Relaxed structures from a DFT study of an O vacancy in amorphous Ga-Zn oxide (Ga:Zn = 1:1)

They can include metastable forms and reference structures, such as a clean host or a free molecule. Learned potentials proposed many of the starting structures, and made any amorphous part.

A periodic cell (Ga36O89Zn36), relaxed in r2SCAN:
161
Lattice="12.6413 0 0 0 12.6413 0 0 0 12.6413" pbc="T T T"
O 8.069 12.085 0.113
Zn 10.006 12.332 0.059
O 11.244 1.359 0.152
Ga 10.338 2.998 0.22
Zn 2.697 6.339 0.165
O 5.693 9.869 0.405
O 4.075 2.692 0.468
O 11.487 4.387 0.646
Zn 8.772 7.692 0.652
O 6.709 4.259 0.813
Ga 4.297 11.04 0.869
O 9.179 5.881 1.04
Ga 11.583 9.408 1.138
Zn 7.138 0.672 1.312
Zn 2.842 1.283 1.288
O 2.393 7.756 1.308
O 10.868 11.113 1.31
O 1.42 12.537 1.376
Zn 7.484 10.795 1.496
Zn 12.553 0.997 1.608
O 9.152 2.934 1.657
Ga 5.361 3.148 1.694
Zn 6.261 8.331 1.695
O 11.424 7.684 1.804
Ga 10.926 5.869 1.896
O 8.095 9.025 1.926
Ga 8.261 4.588 2.026
O 5.604 11.922 1.995
O 1.314 2.487 2.448
O 0.423 9.674 2.382
O 6.629 2.065 2.498
O 3.379 10.592 2.544
Ga 1.572 11.116 2.498
O 0.023 5.655 2.682
Zn 3.399 8.438 2.838
O 8.404 12.116 2.807
Ga 10.231 11.802 2.912
O 11.272 0.715 3.092
O 3.67 1.073 3.085
Zn 0.549 7.572 3.058
Zn 10.059 2.267 3.225
O 4.435 3.741 3.191
Ga 0.572 4.031 3.166
O 5.249 8.003 3.206
O 9.89 4.974 3.293
O 7.133 5.138 3.398
Ga 4.615 12.203 3.594
Zn 8.983 9.117 3.668
Ga 2.82 2.559 3.806
O 10.415 10.422 4.055
Ga 7.003 1.751 4.247
O 11.793 3.17 4.162
O 2.33 7.436 4.164
O 0.924 11.629 4.225
O 2.051 4.237 4.317
Ga 5.662 4.528 4.374
Zn 12.267 10.133 4.368
Zn 8.451 6.035 4.54
O 9.636 7.541 4.458
Zn 7.637 11.534 4.545
Zn 12.533 1.288 4.643
O 8.832 1.72 4.646
O 7.301 9.688 4.561
O 6.11 0.17 4.71
Ga 6.119 8.337 4.823
Ga 10.782 4.56 4.855
Ga 2.857 5.817 4.876
O 12.598 8.357 4.98
O 1.894 1.529 5.224
O 3.789 11.614 5.212
O 6.418 3.123 5.311
O 4.624 5.642 5.371
Ga 2.093 12.271 5.505
O 11.732 5.924 5.55
O 7.123 6.951 5.66
Ga 10.96 7.671 5.682
O 9.303 4.486 6.015
Ga 9.623 0.842 6.124
O 11.431 0.764 6.12
Zn 1.57 8.156 6.117
O 8.816 11.815 6.077
O 4.94 8.423 6.206
Zn 4.117 10.083 6.507
Zn 7.844 3.245 6.631
O 2.076 6.134 6.558
Zn 5.761 0.196 6.707
O 10.784 9.3 6.74
Zn 5.303 6.67 7.026
O 2.3 9.67 7.03
Ga 9.23 10.319 7.042
Zn 0.216 5.866 7.093
Zn 2.471 1.962 7.186
Ga 8.075 7.384 7.221
O 1.317 12.298 7.181
O 3.536 3.588 7.34
O 9.843 6.893 7.294
O 9.046 1.91 7.504
O 7.861 9.164 7.562
O 4.099 0.917 7.729
Ga 10.076 5.108 7.653
Zn 12.388 0.861 7.764
O 11.769 4.48 7.926
Ga 2.913 5.143 7.94
O 5.255 10.961 7.868
O 0.238 7.604 8.048
Zn 7.357 1.024 8.22
O 6.653 3.272 8.257
O 6.947 6.367 8.27
Ga 1.64 10.836 8.272
O 0.98 2.186 8.361
Ga 11.654 8.975 8.355
Zn 4.823 2.698 8.509
O 4.142 6.309 8.601
O 9.776 10.893 8.666
Zn 6.399 9.667 8.751
O 9.111 4.404 9.008
Ga 4.417 12.2 8.96
Ga 0.317 3.681 9.088
Ga 7.289 4.778 9.104
O 0.096 10.313 9.084
O 1.555 5.066 9.196
O 11.152 1.164 9.376
Zn 9.555 2.533 9.477
O 2.839 11.456 9.601
Ga 9.954 12.42 9.572
Zn 0.98 6.908 9.725
O 10.653 8.45 9.79
O 8.375 0.683 9.863
O 5.294 8.508 10.094
Ga 4.047 7.156 10.224
O 5.442 0.034 10.39
O 4.131 2.651 10.37
Zn 9.379 9.782 10.516
O 7.433 10.116 10.532
O 12.397 3.332 10.81
O 6.804 4.587 10.837
O 2.371 7.665 10.818
Zn 12.326 10.862 10.922
Zn 12.314 1.376 11.013
Zn 7.226 12.183 10.997
O 10.478 11.452 11.069
O 12.313 6.382 11.184
O 0.746 12.462 11.2
Ga 11.369 7.915 11.39
Ga 2.439 11.871 11.411
O 9.185 2.986 11.455
Zn 3.419 3.965 11.539
Ga 6.296 9.021 11.527
Ga 4.828 1.435 11.567
O 4.287 5.89 11.657
Ga 7.432 3.246 11.911
Ga 0.096 4.748 11.972
O 12.589 9.256 12.103
Zn 6.15 5.796 12.19
O 6.533 1.706 12.264
O 10.017 8.742 12.32
O 1.855 4.694 12.407
Zn 1.867 8.816 12.393
O 2.904 10.4 12.39
O 3.735 0.142 12.457
O 6.852 7.537 12.548

A periodic cell (Ga36O89Zn36), relaxed in HSE06:
161
Lattice="12.6413 0 0 0 12.6413 0 0 0 12.6413" pbc="T T T"
Zn 2.715 6.334 0.135
O 8.073 12.096 0.116
Zn 10.015 12.324 0.065
O 11.246 1.369 0.16
Ga 10.338 3.005 0.225
O 5.695 9.873 0.402
O 4.081 2.694 0.472
O 11.482 4.399 0.631
Zn 8.769 7.688 0.641
O 6.712 4.26 0.816
Ga 4.298 11.036 0.867
O 9.178 5.88 1.046
Ga 11.608 9.402 1.148
Zn 7.088 0.658 1.303
Zn 2.854 1.272 1.288
O 2.46 7.765 1.262
O 10.864 11.095 1.316
O 1.42 12.539 1.39
Zn 7.532 10.792 1.489
Zn 12.558 1.006 1.618
O 9.167 2.953 1.668
Ga 5.365 3.154 1.694
Zn 6.264 8.348 1.695
O 11.422 7.685 1.813
Ga 10.92 5.87 1.894
O 8.101 9.016 1.924
Ga 8.263 4.594 2.033
O 5.593 11.932 1.983
O 0.436 9.671 2.386
O 6.631 2.069 2.493
O 1.302 2.496 2.454
O 3.386 10.608 2.54
Ga 1.58 11.115 2.503
O 0.005 5.646 2.691
Zn 3.401 8.404 2.829
O 8.418 12.098 2.812
Ga 10.241 11.792 2.917
O 11.271 0.709 3.096
O 3.665 1.079 3.088
Zn 0.512 7.557 3.111
Zn 10.048 2.25 3.231
O 4.436 3.739 3.187
Ga 0.564 4.032 3.179
O 5.255 8.005 3.205
O 9.884 4.992 3.297
O 7.13 5.134 3.4
Ga 4.605 12.204 3.584
Zn 8.986 9.115 3.673
Ga 2.806 2.557 3.797
O 2.316 7.418 4.146
O 10.427 10.415 4.054
Ga 6.997 1.748 4.239
O 11.78 3.181 4.166
O 0.938 11.611 4.228
O 2.053 4.236 4.307
Ga 5.656 4.522 4.369
Zn 12.276 10.128 4.372
O 9.624 7.544 4.483
O 7.295 9.688 4.545
O 8.821 1.704 4.645
Zn 8.44 6.035 4.55
Zn 7.641 11.533 4.552
O 6.107 0.166 4.689
Zn 12.52 1.31 4.659
Ga 6.119 8.341 4.819
Ga 10.773 4.574 4.852
Ga 2.853 5.815 4.87
O 12.591 8.354 5.003
O 1.888 1.528 5.218
O 3.788 11.625 5.208
O 6.422 3.122 5.297
O 4.617 5.635 5.36
Ga 2.092 12.275 5.502
O 11.717 5.926 5.566
O 7.116 6.96 5.668
Ga 10.948 7.671 5.699
O 9.302 4.482 6.016
Ga 9.613 0.839 6.126
O 11.418 0.773 6.124
O 8.828 11.804 6.082
Zn 1.554 8.149 6.156
O 4.94 8.43 6.193
O 2.068 6.128 6.547
Zn 4.114 10.084 6.512
Zn 7.832 3.241 6.638
Zn 5.736 0.211 6.687
O 10.78 9.293 6.758
Zn 5.303 6.677 7.013
O 2.299 9.676 7.037
Zn 0.209 5.861 7.103
Ga 9.235 10.317 7.057
Zn 2.469 1.969 7.187
Ga 8.069 7.387 7.226
O 1.313 12.295 7.173
O 3.53 3.592 7.348
O 9.83 6.887 7.3
O 9.037 1.904 7.502
O 7.864 9.166 7.566
O 4.09 0.918 7.733
Ga 10.069 5.104 7.65
Zn 12.383 0.858 7.763
O 11.757 4.483 7.935
Ga 2.91 5.149 7.927
O 5.241 10.951 7.883
O 0.247 7.609 8.043
Zn 7.363 0.993 8.214
O 0.966 2.196 8.34
O 6.644 3.3 8.252
O 6.946 6.373 8.274
Ga 1.646 10.846 8.271
Ga 11.668 8.979 8.36
Zn 4.824 2.702 8.508
O 4.129 6.322 8.583
O 9.781 10.896 8.675
Zn 6.399 9.669 8.758
O 9.106 4.4 9.003
Ga 4.424 12.206 8.958
Ga 0.311 3.681 9.082
Ga 7.291 4.787 9.107
O 0.109 10.314 9.083
O 1.543 5.069 9.165
O 11.149 1.157 9.38
Zn 9.542 2.527 9.478
O 2.839 11.476 9.596
Ga 9.958 12.416 9.582
Zn 0.987 6.902 9.725
O 10.676 8.454 9.792
O 8.381 0.673 9.863
O 5.299 8.502 10.102
Ga 4.055 7.153 10.21
O 5.442 0.029 10.395
O 4.134 2.647 10.371
Zn 9.388 9.773 10.521
O 7.437 10.107 10.541
O 12.414 3.333 10.805
O 6.829 4.59 10.842
O 2.384 7.661 10.807
Zn 12.332 10.86 10.923
Zn 12.31 1.375 11.017
Zn 7.229 12.177 10.997
O 10.483 11.45 11.073
O 12.319 6.385 11.183
O 0.751 12.462 11.204
Ga 11.378 7.914 11.392
Ga 2.446 11.883 11.403
O 9.183 2.982 11.466
Zn 3.426 3.956 11.55
Ga 6.295 9.019 11.531
Ga 4.831 1.435 11.559
O 4.3 5.881 11.629
Ga 7.436 3.25 11.921
Ga 0.097 4.749 11.965
O 12.594 9.252 12.109
Zn 6.156 5.797 12.182
O 6.526 1.716 12.261
O 10.02 8.723 12.309
O 3.733 0.154 12.446
O 1.852 4.696 12.395
Zn 1.889 8.826 12.378
O 2.912 10.419 12.38
O 6.848 7.54 12.547
